Relaxed structures from a DFT study of an SnS-type monolayer of SnS; at -2% strain along the zigzag axis with the other axis held

They can include metastable forms, forms that only their symmetry keeps from distorting, and reference structures, such as a clean host or a free molecule. Many lattices were held, and may come from another functional.

A free-standing sheet (2 S and 2 Sn atoms), relaxed in r2SCAN+rVV10:
4
Lattice="4.3359 0 0 0 3.8854 0 0 0 17" pbc="T T F"
Sn 2.365 1.943 7.063
S 0.197 0 7.4
S 2.365 1.943 9.6
Sn 0.197 0 9.937

A free-standing sheet (2 S and 2 Sn atoms), relaxed in r2SCAN+rVV10:
4
Lattice="4.3359 0 0 0 3.8854 0 0 0 17" pbc="T T F"
Sn 2.573 1.943 6.975
S 4.325 0 7.443
S 2.157 1.943 9.515
Sn 0.406 3.885 9.984

A free-standing sheet (2 S and 2 Sn atoms), relaxed in r2SCAN+rVV10:
4
Lattice="4.3359 0 0 0 3.8854 0 0 0 17" pbc="T T F"
Sn 2.012 1.943 6.987
S 0.2 0 7.466
S 2.362 1.943 9.534
Sn 0.55 0 10.013

A free-standing sheet (2 S and 2 Sn atoms), relaxed in r2SCAN+rVV10:
4
Lattice="4.3359 0 0 0 3.8854 0 0 0 17" pbc="T T F"
Sn 2.365 2.021 7.055
S 0.197 3.807 7.409
S 2.365 1.864 9.591
Sn 0.197 0.079 9.945

A free-standing sheet (2 S and 2 Sn atoms), relaxed in r2SCAN+rVV10 while held at one point of the path of reversal:
4
Lattice="4.3359 0 0 0 3.8854 0 0 0 17" pbc="T T F"
Sn 2.013 1.941 6.967
S 0.201 0 7.444
S 2.361 1.943 9.514
Sn 0.549 0.002 9.992

A free-standing sheet (2 S and 2 Sn atoms), relaxed in r2SCAN:
4
Lattice="4.4848 0 0 0 3.8675 0 0 0 17" pbc="T T F"
Sn 2.446 1.934 7.102
S 0.204 0 7.372
S 2.446 1.934 9.628
Sn 0.204 0 9.898

A free-standing sheet (2 S and 2 Sn atoms), relaxed in r2SCAN:
4
Lattice="4.4848 0 0 0 3.8675 0 0 0 17" pbc="T T F"
Sn 2.695 1.934 6.992
S 4.439 0 7.434
S 2.197 1.934 9.525
Sn 0.454 3.867 9.967

A free-standing sheet (2 S and 2 Sn atoms), relaxed in r2SCAN:
4
Lattice="4.4848 0 0 0 3.8675 0 0 0 17" pbc="T T F"
Sn 2.003 1.934 6.988
S 0.223 0 7.466
S 2.427 1.934 9.534
Sn 0.647 0 10.012

A free-standing sheet (2 S and 2 Sn atoms), relaxed in r2SCAN:
4
Lattice="4.4848 0 0 0 3.8675 0 0 0 17" pbc="T T F"
Sn 2.446 2.038 7.092
S 0.204 3.764 7.385
S 2.446 1.83 9.615
Sn 0.204 0.104 9.908

A free-standing sheet (2 S and 2 Sn atoms), relaxed in r2SCAN while held at one point of the path of reversal:
4
Lattice="4.4848 0 0 0 3.8675 0 0 0 17" pbc="T T F"
Sn 2.006 1.933 6.968
S 0.224 3.867 7.443
S 2.426 1.933 9.516
Sn 0.645 0.001 9.99

A free-standing sheet (2 S and 2 Sn atoms), relaxed in PBEsol:
4
Lattice="4.0879 0 0 0 3.9638 0 0 0 17" pbc="T T F"
Sn 2.297 1.98 7.024
S 0.118 0.001 7.377
S 2.162 1.983 9.581
Sn 0.253 0 9.934

A free-standing sheet (2 S and 2 Sn atoms), relaxed in PBEsol:
4
Lattice="4.0879 0 0 0 3.9638 0 0 0 17" pbc="T T F"
Sn 2.23 1.983 7.059
S 0.186 3.963 7.384
S 2.23 1.981 9.616
Sn 0.186 0.001 9.941

A free-standing sheet (2 S and 2 Sn atoms), relaxed in PBEsol while held at one point of the path of reversal:
4
Lattice="4.0879 0 0 0 3.9638 0 0 0 17" pbc="T T F"
Sn 2.231 1.972 7.038
S 0.185 0.006 7.363
S 2.23 1.988 9.595
Sn 0.185 3.962 9.921

A free-standing sheet (2 S and 2 Sn atoms), relaxed in LDA:
4
Lattice="4.0279 0 0 0 3.9212 0 0 0 17" pbc="T T F"
Sn 2.257 1.959 6.988
S 0.124 0.001 7.428
S 2.137 1.961 9.531
Sn 0.243 0 9.97

A free-standing sheet (2 S and 2 Sn atoms), relaxed in LDA:
4
Lattice="4.0279 0 0 0 3.9212 0 0 0 17" pbc="T T F"
Sn 2.197 1.961 7.019
S 0.183 0 7.438
S 2.197 1.961 9.562
Sn 0.183 0 9.981

A free-standing sheet (2 S and 2 Sn atoms), relaxed in LDA while held at one point of the path of reversal:
4
Lattice="4.0279 0 0 0 3.9212 0 0 0 17" pbc="T T F"
Sn 2.199 1.95 6.998
S 0.183 0.006 7.418
S 2.197 1.968 9.54
Sn 0.181 3.919 9.96
